Relaxed structures from a DFT study of these cases:
- NdAlO3 (R-3c)
- perovskite NdAlO3; stress-free
- ilmenite-type NdAlO3; stress-free
- 4H hexagonal NdAlO3; stress-free

They can include metastable forms, forms that only their symmetry keeps from distorting, and reference structures, such as a clean host or a free molecule. Many lattices were held, and may come from another functional. Learned potentials proposed many of the starting structures, and made any amorphous part.

A crystal, started in the perovskite structure (NdAlO3), relaxed in PBEsol with the lattice free:
{"group": "Pnma", "cell": {"a": 5.283, "b": 7.483, "c": 5.332}, "sites": [["Al", "4a", 0, 0, 0], ["Nd", "4c", 0.0093, 0.75, 0.505], ["O", "4c", 0.0032, 0.25, 0.9378], ["O", "8d", 0.2406, 0.0333, 0.259]]}

A crystal, started in the perovskite structure (NdAlO3), relaxed in r2SCAN+rVV10 with the lattice free:
{"group": "C2/c", "cell": {"a": 9.119, "b": 5.319, "c": 5.279, "beta": 124.75}, "sites": [["Al", "4d", 0.25, 0.25, 0.5], ["Nd", "4e", 0, 0.25, 0.75], ["O", "4e", 0, 0.2975, 0.25], ["O", "8f", 0.2262, 0.0235, 0.2028]]}

A crystal, started in the perovskite structure (NdAlO3), relaxed in LDA with the lattice free:
{"group": "C2/c", "cell": {"a": 9.031, "b": 5.283, "c": 5.232, "beta": 124.61}, "sites": [["Al", "4d", 0.25, 0.25, 0.5], ["Nd", "4e", 0, 0.2499, 0.75], ["O", "4e", 0, 0.3005, 0.25], ["O", "8f", 0.2247, 0.0249, 0.1999]]}

A crystal, started in the ilmenite structure (NdAlO3), relaxed in PBEsol with the lattice free:
{"group": "R-3", "cell": {"a": 5.285, "c": 14.85}, "sites": [["Al", "6c", 0, 0, 0.3421], ["Nd", "6c", 0, 0, 0.1265], ["O", "18f", 0.0122, 0.6051, 0.9262]]}

A crystal, started in the ilmenite structure (NdAlO3), loosely relaxed in r2SCAN+rVV10 with the lattice free:
{"group": "R-3", "cell": {"a": 5.271, "c": 14.916}, "sites": [["Al", "6c", 0, 0, 0.3419], ["Nd", "6c", 0, 0, 0.1261], ["O", "18f", 0.0112, 0.6035, 0.9268]]}

A crystal, started in the ilmenite structure (NdAlO3), loosely relaxed in LDA with the lattice free:
{"group": "R-3", "cell": {"a": 5.243, "c": 14.717}, "sites": [["Al", "6c", 0, 0, 0.3422], ["Nd", "6c", 0, 0, 0.1263], ["O", "18f", 0.0122, 0.6033, 0.926]]}

A crystal, started in the hexagonal perovskite structure (NdAlO3), relaxed in PBEsol with the lattice free:
{"group": "P31c", "cell": {"a": 5.342, "c": 8.848}, "sites": [["Al", "2b", "1/3", "2/3", 0.1096], ["Al", "2b", "1/3", "2/3", 0.3855], ["Nd", "2a", 0, 0, 0.0301], ["Nd", "2b", "1/3", "2/3", 0.7569], ["O", "6c", 0.0008, 0.4428, 0.9962], ["O", "6c", 0.1182, 0.7677, 0.2444]]}

A crystal, started in the hexagonal perovskite structure (NdAlO3), loosely relaxed in r2SCAN+rVV10 with the lattice free:
{"group": "P31c", "cell": {"a": 5.335, "c": 8.802}, "sites": [["Al", "2b", "1/3", "2/3", 0.111], ["Al", "2b", "1/3", "2/3", 0.386], ["Nd", "2a", 0, 0, 0.0192], ["Nd", "2b", "1/3", "2/3", 0.7538], ["O", "6c", 0.0002, 0.4478, 0.9979], ["O", "6c", 0.1229, 0.7727, 0.2466]]}

A crystal, started in the hexagonal perovskite structure (NdAlO3), loosely relaxed in LDA with the lattice free:
{"group": "P31c", "cell": {"a": 5.293, "c": 8.732}, "sites": [["Al", "2b", "1/3", "2/3", 0.1105], ["Al", "2b", "1/3", "2/3", 0.386], ["Nd", "2a", 0, 0, 0.0219], ["Nd", "2b", "1/3", "2/3", 0.7545], ["O", "6c", 0.0003, 0.4459, 0.9975], ["O", "6c", 0.1203, 0.772, 0.2461]]}
